Relaxed point defects in Sr3Zr2S2O5 (Cmc21)

Each is one defect in a periodic cell, named by the atoms that it adds and removes. Nearby atoms may have rearranged, and its site needn't be the most stable one. Unless it was free, the lattice is the bulk crystal's, which may come from another functional.

Zr in place of one S atom (O40S15Sr24Zr17, charge +4), relaxed in r2SCAN:
96
Lattice="0 0 -11.7438 0 -11.7277 -5.8719 -11.9181 -2.9319 -5.8719" pbc="T T T"
O -9.866 -11.481 -20.761
Sr -7.866 -13.3 -19.057
Sr -11.837 -13.185 -19.105
S -4.788 -12.701 -19.099
Zr -9.936 -10.259 -19.08
O -9.723 -11.942 -17.862
O -9.858 -6.124 -17.85
O -1.963 -11.854 -17.492
O -9.83 -9.053 -17.389
S -4.807 -10.229 -16.661
O -11.89 -13.218 -16.513
Zr -9.828 -13.207 -16.178
Zr -9.886 -7.314 -16.155
S -7.282 -7.327 -16.177
Sr -11.907 -4.338 -16.167
S -7.256 -13.129 -16.126
Sr -7.943 -10.225 -16.075
Zr -1.968 -10.232 -16.056
Sr -4.279 -7.301 -16.126
Sr -7.715 -4.395 -16.135
O -0.001 -10.388 -15.853
O -2.167 -8.556 -14.909
O -10.068 -5.651 -14.894
O -10.062 -11.559 -14.842
O -2.345 -11.512 -14.517
O -9.748 -8.582 -14.482
O -2.135 -5.618 -14.398
O -9.798 -2.707 -14.442
Sr 0 -4.423 -13.257
Sr -11.634 -13.212 -13.2
Sr -7.672 -13.236 -13.203
S -7.266 -10.321 -13.196
Sr -4.216 -10.312 -13.156
Zr -9.881 -10.207 -13.206
Sr -7.705 -7.365 -13.219
S -4.73 -7.359 -13.193
Zr -2.146 -7.3 -13.202
S -7.293 -4.451 -13.22
Zr -9.902 -4.4 -13.207
Sr -4.271 -4.397 -13.223
Zr -1.957 -1.553 -13.236
O -0.041 -7.387 -13.142
O -2.241 -9.045 -11.968
O -10.082 -6.09 -11.971
O -2.249 -3.167 -11.988
O -10.033 -11.863 -11.885
O -2.315 -11.927 -11.539
O -9.856 -9.036 -11.491
O -2.121 -6.143 -11.469
O -9.772 -3.17 -11.517
Zr -1.939 -10.273 -10.385
S -7.283 -13.15 -10.259
Sr -7.938 -10.232 -10.315
Zr -9.926 -7.321 -10.301
S -7.31 -7.328 -10.258
Sr -4.231 -7.311 -10.264
Sr -0.02 -7.263 -10.302
O -0.048 -4.571 -10.289
Sr -7.714 -4.383 -10.291
S -4.719 -4.353 -10.268
Zr -2.123 -4.403 -10.295
Sr -4.175 -1.415 -10.282
Zr -9.843 -13.192 -10.246
S -4.805 -10.252 -9.782
O -9.967 -5.649 -9.043
O -1.922 -2.705 -9.045
O -1.898 -8.657 -8.95
O -1.641 -11.644 -8.731
O -2.3 -5.644 -8.578
O -9.97 -2.761 -8.641
O -9.828 -8.581 -8.543
Sr -0.01 -4.311 -7.49
Sr -2.95 -10.254 -7.357
O -0.01 -6.924 -7.389
Zr -9.866 -4.435 -7.361
S -4.704 -1.558 -7.355
Zr -5.713 -10.259 -7.345
S -4.8 -7.824 -7.335
Sr -7.922 -7.305 -7.34
Zr -1.963 -7.223 -7.327
Sr -4.282 -4.482 -7.319
S -7.293 -4.443 -7.34
Zr -2.095 -1.483 -7.348
O -0.056 -1.177 -7.289
O -1.937 -3.146 -6.095
O -1.626 -8.873 -5.976
O -2.302 -6.089 -5.653
O -9.978 -3.07 -5.728
Sr -0.022 -7.326 -4.454
Sr -0.013 -1.424 -4.472
S -4.725 -4.359 -4.401
Zr -2.1 -4.407 -4.406
Sr -4.247 -1.453 -4.412
O -0.061 -4.597 -4.286
O -2.164 -2.707 -3.173
O -0.003 -1.73 -1.315

Zr in place of one S atom (O40S15Sr24Zr17, charge +6), loosely relaxed in r2SCAN:
96
Lattice="0 0 -11.7438 0 -11.7277 -5.8719 -11.9181 -2.9319 -5.8719" pbc="T T T"
Zr -9.828 -13.193 -21.966
O -10.059 -11.551 -20.698
Sr -11.874 -13.257 -19.192
S -4.815 -12.656 -19.097
Zr -10.069 -10.271 -19.06
Sr -7.841 -13.471 -18.988
O -9.343 -11.76 -17.854
O -9.849 -6.001 -17.768
O -2.037 -11.852 -17.506
O -9.703 -8.948 -17.518
S -4.88 -10.242 -16.753
O -11.836 -12.972 -16.647
Zr -9.796 -13.179 -16.181
Zr -9.881 -7.31 -16.169
S -7.274 -7.319 -16.193
Sr -11.863 -4.372 -16.163
Zr -1.955 -10.253 -16.066
Sr -4.287 -7.291 -16.147
Sr -7.683 -4.377 -16.135
S -7.229 -13.151 -16.048
O 0.001 -10.497 -15.951
Sr -7.988 -10.225 -16.019
O -2.05 -8.578 -14.885
O -10.063 -11.582 -14.826
O -10.098 -5.737 -14.814
O -9.765 -8.659 -14.578
O -2.354 -11.502 -14.514
O -9.77 -2.794 -14.517
O -2.176 -5.619 -14.378
Sr -11.908 -7.252 -13.349
S -7.268 -10.325 -13.19
Zr -9.893 -10.217 -13.224
Sr -7.704 -7.404 -13.237
S -4.76 -7.378 -13.248
Zr -2.201 -7.308 -13.191
S -7.292 -4.535 -13.207
Zr -9.906 -4.426 -13.201
Sr -4.262 -4.429 -13.203
Sr -0.09 -4.378 -13.187
Sr -11.58 -13.225 -13.145
Sr -7.613 -13.225 -13.13
Sr -4.223 -10.325 -13.132
O -0.095 -7.342 -12.97
O -2.223 -3.158 -12.015
O -2.379 -9.018 -11.933
O -10.016 -11.794 -11.828
O -10.152 -6.01 -11.848
O -9.868 -8.944 -11.589
O -9.753 -3.04 -11.629
O -2.228 -11.894 -11.54
O -2.197 -6.117 -11.476
Sr -8.043 -10.188 -10.391
Zr -1.852 -10.23 -10.414
O -0.046 -4.574 -10.387
Zr -9.92 -7.332 -10.276
S -7.295 -7.322 -10.28
Sr -4.242 -7.323 -10.301
Sr -11.912 -4.386 -10.327
Sr -7.687 -4.389 -10.275
Zr -2.136 -4.391 -10.296
S -4.716 -4.338 -10.254
Sr -4.17 -1.417 -10.253
Sr -0.071 -7.228 -10.248
S -7.264 -13.04 -10.132
S -4.869 -10.27 -9.725
O -1.932 -8.63 -8.965
O -1.9 -2.702 -9.041
O -9.935 -5.754 -8.927
O -1.598 -11.598 -8.75
O -10.054 -2.807 -8.761
O -9.543 -8.782 -8.627
O -2.266 -5.631 -8.581
Zr -5.71 -10.296 -7.384
Sr -2.92 -10.236 -7.391
S -4.874 -7.898 -7.356
O -0.023 -6.949 -7.392
Zr -9.843 -4.402 -7.354
Sr -7.979 -7.207 -7.346
Zr -1.97 -7.209 -7.332
Sr -4.263 -4.461 -7.313
S -7.272 -4.409 -7.344
S -4.672 -1.558 -7.312
Zr -2.071 -1.493 -7.342
O -0.043 -1.16 -7.33
O -11.905 -4.59 -7.148
O -1.865 -3.137 -6.064
O -1.658 -8.867 -5.975
O -9.883 -2.97 -5.809
O -2.309 -6.075 -5.659
Sr -0.055 -7.344 -4.506
Zr -2.077 -4.412 -4.38
S -4.7 -4.331 -4.388
Sr -4.18 -1.449 -4.41
O -0.033 -4.688 -4.164
O -2.091 -2.686 -3.173
Zr -1.929 -1.532 -1.484

Zr in place of one S atom (O40S15Sr24Zr17, charge +3, atomic moments summing to 0.5 μB), loosely relaxed in r2SCAN:
96
Lattice="0 0 -11.7438 0 -11.7277 -5.8719 -11.9181 -2.9319 -5.8719" pbc="T T T"
O -9.895 -11.476 -20.774
Sr -7.871 -13.261 -19.074
Sr -11.864 -13.177 -19.108
S -4.802 -12.704 -19.098
Zr -9.885 -10.254 -19.086
Sr -11.908 -7.364 -19.127
O -9.765 -11.959 -17.874
O -9.852 -6.137 -17.862
O -1.993 -11.874 -17.483
O -9.823 -9.057 -17.373
O -11.903 -13.234 -16.478
S -4.752 -10.221 -16.517
Zr -9.842 -13.203 -16.186
Zr -9.885 -7.318 -16.158
S -7.284 -7.301 -16.157
Sr -11.912 -4.326 -16.171
S -7.266 -13.145 -16.134
Sr -7.87 -10.221 -16.105
Zr -1.998 -10.233 -16.057
Sr -4.276 -7.308 -16.12
Sr -7.738 -4.382 -16.14
O -0.006 -10.41 -15.885
O -2.105 -8.543 -14.908
O -10.065 -5.636 -14.907
O -10.072 -11.552 -14.848
O -2.29 -11.501 -14.48
O -9.768 -8.557 -14.46
O -2.128 -5.605 -14.39
O -9.806 -2.696 -14.432
Sr -11.677 -13.158 -13.26
Sr -7.693 -13.229 -13.21
S -7.274 -10.314 -13.202
Sr -4.247 -10.306 -13.175
Zr -9.867 -10.202 -13.208
Sr -7.711 -7.355 -13.207
S -4.717 -7.353 -13.195
Zr -2.117 -7.296 -13.202
Zr -9.903 -4.395 -13.211
S -7.29 -4.434 -13.224
Sr -4.266 -4.397 -13.224
Zr -1.962 -1.545 -13.233
O -0.025 -7.338 -13.12
O -2.197 -9.059 -11.99
O -10.049 -6.108 -11.992
O -2.254 -3.176 -11.991
O -10.033 -11.885 -11.91
O -2.27 -11.967 -11.515
O -9.843 -9.05 -11.477
O -2.128 -6.154 -11.452
O -9.783 -3.186 -11.502
Zr -1.984 -10.278 -10.385
Zr -9.864 -13.19 -10.259
S -7.294 -13.165 -10.274
Sr -7.869 -10.238 -10.296
Zr -9.918 -7.322 -10.303
S -7.305 -7.314 -10.257
Sr -4.244 -7.319 -10.269
Sr -0.005 -7.278 -10.328
O -0.049 -4.57 -10.294
Sr -7.727 -4.385 -10.293
S -4.723 -4.355 -10.267
Zr -2.123 -4.407 -10.294
Sr -4.183 -1.409 -10.284
S -4.747 -10.25 -9.905
O -9.966 -5.635 -9.061
O -1.922 -2.703 -9.051
O -1.887 -8.666 -8.934
O -1.66 -11.635 -8.704
O -2.29 -5.639 -8.564
O -9.968 -2.748 -8.622
O -9.838 -8.561 -8.536
Sr -0.005 -4.318 -7.491
Sr -3.034 -10.259 -7.351
O -0.007 -6.945 -7.36
Zr -9.872 -4.432 -7.362
S -4.703 -1.553 -7.36
Zr -5.773 -10.259 -7.33
S -4.8 -7.82 -7.328
Sr -7.906 -7.329 -7.333
Zr -1.966 -7.235 -7.325
Sr -4.277 -4.474 -7.32
S -7.293 -4.446 -7.344
Zr -2.095 -1.485 -7.347
O -0.051 -1.204 -7.278
O -1.948 -3.169 -6.108
O -1.648 -8.895 -5.988
O -9.954 -3.105 -5.706
O -2.297 -6.105 -5.637
Sr -0.018 -7.329 -4.463
Sr -0.026 -1.401 -4.467
S -4.729 -4.362 -4.402
Zr -2.1 -4.407 -4.409
Sr -4.258 -1.442 -4.419
O -0.058 -4.589 -4.304
O -2.172 -2.702 -3.179
O -0.006 -1.738 -1.314

Zr in place of one S atom (O40S15Sr24Zr17, charge +5, atomic moments summing to 0.5 μB), relaxed in r2SCAN:
96
Lattice="0 0 -11.7438 0 -11.7277 -5.8719 -11.9181 -2.9319 -5.8719" pbc="T T T"
O -11.909 -13.275 -21.71
O -9.807 -11.48 -20.745
Sr -7.873 -13.36 -19.052
Sr -11.847 -13.241 -19.107
S -4.799 -12.672 -19.095
Zr -10.03 -10.27 -19.078
O -9.63 -11.908 -17.867
O -9.86 -6.104 -17.841
O -1.962 -11.847 -17.492
O -9.796 -9.055 -17.415
S -4.824 -10.235 -16.688
O -11.879 -13.158 -16.537
Zr -9.815 -13.2 -16.184
Zr -9.89 -7.317 -16.164
S -7.283 -7.34 -16.193
Sr -11.896 -4.342 -16.162
S -7.244 -13.132 -16.124
Zr -1.955 -10.229 -16.052
Sr -4.286 -7.299 -16.125
Sr -7.702 -4.397 -16.137
Sr -7.973 -10.232 -16.027
O -2.209 -8.561 -14.908
O -10.068 -5.674 -14.887
O -10.058 -11.564 -14.837
O -2.321 -11.514 -14.516
O -9.749 -8.601 -14.504
O -9.804 -2.731 -14.461
O -2.147 -5.621 -14.393
Sr -0.023 -4.399 -13.25
Sr -11.609 -13.199 -13.204
Sr -7.649 -13.226 -13.198
S -7.263 -10.317 -13.194
Sr -4.207 -10.313 -13.167
Zr -9.885 -10.205 -13.207
Sr -7.716 -7.375 -13.217
S -4.755 -7.355 -13.197
Zr -2.194 -7.302 -13.201
S -7.293 -4.47 -13.219
Zr -9.903 -4.418 -13.208
Sr -4.272 -4.404 -13.219
Zr -1.947 -1.547 -13.235
O -0.078 -7.423 -13.14
O -2.293 -9.038 -11.956
O -10.082 -6.087 -11.954
O -2.252 -3.157 -11.988
O -10.02 -11.849 -11.874
O -2.291 -11.919 -11.54
O -9.872 -9.027 -11.502
O -2.135 -6.142 -11.475
O -9.772 -3.144 -11.546
Zr -1.923 -10.265 -10.391
Sr -7.96 -10.237 -10.362
Zr -9.926 -7.325 -10.293
S -7.307 -7.347 -10.251
Sr -4.242 -7.309 -10.268
Sr -0.044 -7.255 -10.269
O -0.049 -4.583 -10.313
Sr -7.711 -4.393 -10.285
S -4.721 -4.351 -10.268
Zr -2.131 -4.403 -10.298
Sr -4.172 -1.423 -10.274
Zr -9.83 -13.191 -10.244
S -7.272 -13.147 -10.245
S -4.826 -10.253 -9.745
O -9.943 -5.662 -9.028
O -1.914 -2.713 -9.041
O -1.91 -8.655 -8.947
O -1.63 -11.635 -8.734
O -9.977 -2.766 -8.668
O -2.299 -5.647 -8.581
O -9.783 -8.611 -8.54
Sr -0.012 -4.307 -7.491
Sr -2.922 -10.251 -7.358
O -0.013 -6.933 -7.399
Zr -9.861 -4.421 -7.362
S -4.694 -1.548 -7.351
Zr -5.679 -10.259 -7.342
S -4.815 -7.85 -7.333
Sr -7.945 -7.25 -7.348
Zr -1.967 -7.217 -7.326
Sr -4.278 -4.461 -7.323
S -7.29 -4.427 -7.337
Zr -2.093 -1.492 -7.346
O -0.052 -1.195 -7.29
O -11.917 -4.665 -7.201
O -1.934 -3.15 -6.088
O -1.63 -8.872 -5.976
O -9.987 -3.047 -5.743
O -2.293 -6.092 -5.649
Sr -0.043 -7.328 -4.471
Sr -0.005 -1.431 -4.464
S -4.721 -4.358 -4.4
Zr -2.102 -4.408 -4.399
Sr -4.236 -1.454 -4.417
O -0.057 -4.599 -4.25
O -2.17 -2.703 -3.167

Zr in place of one Sr atom (O40S16Sr23Zr17, charge +2), relaxed in r2SCAN:
96
Lattice="0 0 -11.7438 0 -11.7277 -5.8719 -11.9181 -2.9319 -5.8719" pbc="T T T"
S -7.278 -10.262 -19.402
Sr -7.713 -13.212 -19.095
Zr -9.888 -10.229 -19.073
O -9.878 -12.013 -17.949
O -9.996 -6.111 -17.844
O -2.07 -11.968 -17.352
O -9.767 -9.1 -17.358
Zr -9.861 -13.22 -16.187
S -7.255 -13.166 -16.154
S -4.707 -10.244 -16.163
Zr -2.077 -10.262 -16.149
Sr -7.737 -10.241 -16.128
O -11.917 -7.569 -16.118
Zr -9.884 -7.333 -16.129
S -7.283 -7.285 -16.136
Sr -4.243 -7.301 -16.143
Sr -7.712 -4.333 -16.144
O 0 -10.224 -15.947
O -2.119 -8.517 -14.961
O -9.928 -11.445 -14.945
O -10.014 -5.616 -14.93
O -2.108 -11.476 -14.417
O -9.773 -8.536 -14.357
O -2.077 -5.599 -14.409
O -9.784 -2.638 -14.411
O -0.003 -7.348 -13.251
Sr -7.752 -13.242 -13.233
Zr -9.917 -10.298 -13.236
Sr -4.201 -10.294 -13.206
Sr -0.063 -10.34 -13.202
Sr -7.723 -7.366 -13.189
S -4.697 -7.361 -13.195
Zr -2.101 -7.345 -13.25
Zr -9.871 -4.4 -13.22
S -7.259 -4.44 -13.224
Sr -4.207 -4.435 -13.211
Sr -0.073 -4.417 -13.233
S -4.652 -1.508 -13.228
Zr -2.058 -1.471 -13.228
O -11.915 -4.263 -13.09
S -7.302 -10.326 -12.898
O -10.031 -12.05 -12.059
O -2.021 -9.05 -12
O -9.861 -6.182 -12.005
O -1.943 -3.156 -11.947
O -2.115 -11.982 -11.488
O -2.084 -6.132 -11.504
O -9.8 -3.225 -11.461
O -9.654 -9.294 -11.252
Sr -0.056 -7.342 -10.378
Sr -0.041 -1.516 -10.392
Zr -9.906 -13.217 -10.315
S -7.289 -12.85 -10.317
O 0 -10.364 -10.311
Zr -8.079 -10.261 -10.269
Zr -2.1 -10.261 -10.295
S -4.701 -10.225 -10.274
Zr -9.914 -7.332 -10.253
Sr -4.19 -7.329 -10.271
Sr -7.732 -4.421 -10.294
S -4.675 -4.389 -10.276
Zr -2.069 -4.434 -10.274
Sr -4.198 -1.449 -10.289
S -7.294 -7.639 -10.233
O -9.687 -11.235 -9.303
O -9.942 -5.626 -9.079
O -1.929 -8.552 -9.038
O -1.903 -2.713 -9.038
O -2.093 -11.489 -8.573
O -9.841 -2.672 -8.561
O -9.908 -8.477 -8.478
O -2.125 -5.611 -8.534
Sr -0.057 -10.309 -7.465
Sr -4.188 -10.294 -7.357
Zr -9.881 -4.399 -7.356
Sr -0.05 -4.375 -7.423
S -4.674 -1.514 -7.362
Zr -2.073 -1.475 -7.355
Sr -7.752 -7.357 -7.314
S -4.681 -7.385 -7.346
Zr -2.078 -7.321 -7.326
S -7.277 -4.449 -7.347
Sr -4.213 -4.443 -7.323
O -11.911 -4.217 -7.27
O -0.002 -7.074 -7.19
O -1.945 -9.059 -6.126
O -2.009 -3.184 -6.112
O -2.196 -6.147 -5.584
O -9.784 -3.176 -5.589
Sr -0.084 -7.347 -4.471
O 0 -4.634 -4.535
Sr -0.042 -1.396 -4.477
Zr -2.073 -4.417 -4.424
S -4.684 -4.324 -4.385
Sr -4.193 -1.413 -4.429
O -1.873 -2.72 -3.155

Zr in place of one Sr atom (O40S16Sr23Zr17, charge +1, atomic moments summing to 0.7 μB), loosely relaxed in r2SCAN:
96
Lattice="0 0 -11.7438 0 -11.7277 -5.8719 -11.9181 -2.9319 -5.8719" pbc="T T T"
S -7.273 -10.266 -19.344
Sr -7.731 -13.214 -19.085
Zr -9.869 -10.233 -19.114
O -9.887 -12.011 -17.939
O -9.993 -6.111 -17.84
O -2.077 -11.977 -17.349
O -9.79 -9.097 -17.341
Zr -9.868 -13.206 -16.184
S -7.256 -13.17 -16.152
S -4.704 -10.246 -16.164
Zr -2.065 -10.259 -16.149
Sr -7.757 -10.239 -16.127
Zr -9.879 -7.347 -16.136
S -7.276 -7.284 -16.138
Sr -4.235 -7.31 -16.142
Sr -7.741 -4.33 -16.145
O -0.005 -10.281 -15.957
O -2.098 -8.514 -14.963
O -9.936 -11.454 -14.947
O -9.998 -5.612 -14.931
O -2.116 -11.468 -14.408
O -9.773 -8.537 -14.356
O -2.078 -5.596 -14.407
O -9.781 -2.645 -14.419
Sr -0.054 -4.389 -13.26
Sr -7.763 -13.245 -13.238
Zr -9.888 -10.294 -13.194
Sr -4.201 -10.286 -13.217
Sr -0.043 -10.33 -13.22
Sr -7.728 -7.363 -13.201
S -4.694 -7.357 -13.194
Zr -2.081 -7.341 -13.243
O -0.006 -7.345 -13.228
Zr -9.869 -4.399 -13.225
S -7.254 -4.437 -13.219
Sr -4.196 -4.431 -13.21
S -4.666 -1.505 -13.221
Zr -2.064 -1.468 -13.224
S -7.286 -10.332 -12.959
O -10.076 -12.086 -12.102
O -2.03 -9.064 -12.008
O -9.867 -6.177 -12.003
O -1.964 -3.17 -11.964
O -2.118 -11.996 -11.479
O -2.085 -6.138 -11.489
O -9.803 -3.223 -11.466
O -9.691 -9.281 -11.269
Sr -0.024 -7.33 -10.369
Sr -0.012 -1.464 -10.371
Zr -9.879 -13.166 -10.321
S -7.277 -12.907 -10.315
O -0.009 -10.379 -10.301
Zr -7.961 -10.277 -10.269
Zr -2.098 -10.265 -10.299
S -4.724 -10.23 -10.278
Zr -9.882 -7.367 -10.256
Sr -4.186 -7.321 -10.272
Sr -7.752 -4.43 -10.287
S -4.679 -4.384 -10.275
Zr -2.065 -4.427 -10.275
Sr -4.189 -1.446 -10.284
S -7.284 -7.576 -10.238
O -0.003 -4.622 -10.217
O -9.759 -11.267 -9.264
O -9.955 -5.627 -9.072
O -1.924 -2.691 -9.055
O -1.942 -8.55 -9.049
O -2.116 -11.483 -8.565
O -9.84 -2.681 -8.568
O -2.135 -5.6 -8.529
O -9.936 -8.439 -8.436
Sr -0.05 -10.312 -7.471
Zr -9.876 -4.397 -7.352
Sr -0.032 -4.386 -7.422
S -4.678 -1.508 -7.351
Zr -2.071 -1.473 -7.354
Sr -4.189 -10.292 -7.347
Sr -7.759 -7.351 -7.309
S -4.679 -7.385 -7.347
Zr -2.063 -7.32 -7.332
S -7.272 -4.446 -7.343
Sr -4.209 -4.441 -7.326
O -0.002 -7.074 -7.219
O 0.001 -1.332 -7.236
O -1.94 -9.061 -6.13
O -2.011 -3.195 -6.129
O -2.189 -6.153 -5.583
O -9.813 -3.181 -5.599
Sr -0.06 -7.337 -4.47
O -0.004 -4.604 -4.51
Sr -0.018 -1.422 -4.472
Zr -2.064 -4.417 -4.427
S -4.687 -4.336 -4.388
Sr -4.182 -1.427 -4.416
O -1.912 -2.707 -3.171
O -0.006 -1.311 -1.422
